Relaxed structures from a DFT study of gaseous LuF2; name: lutetium difluoride

They can include metastable forms and fragments. An ion may have rearranged or come apart. Learned potentials proposed many of the starting structures.

The neutral form of LuF2 (2 F and 1 Lu atoms, doublet), relaxed in ωB97X-D3(BJ):
3
pbc="F F F"
Lu 0.279 0.561 0.232
F -1.541 0.071 0.719
F 1.263 -0.631 -0.952

The cation of LuF2 (2 F and 1 Lu atoms, charge +1, singlet), relaxed in ωB97X-D3(BJ):
3
pbc="F F F"
Lu 0.259 0.632 0.159
F -1.442 0.027 0.699
F 1.183 -0.659 -0.858

The anion of LuF2 (2 F and 1 Lu atoms, charge -1, singlet), relaxed in ωB97X-D3(BJ):
3
pbc="F F F"
Lu 0.262 0.631 0.182
F -1.557 0.032 0.753
F 1.295 -0.664 -0.936
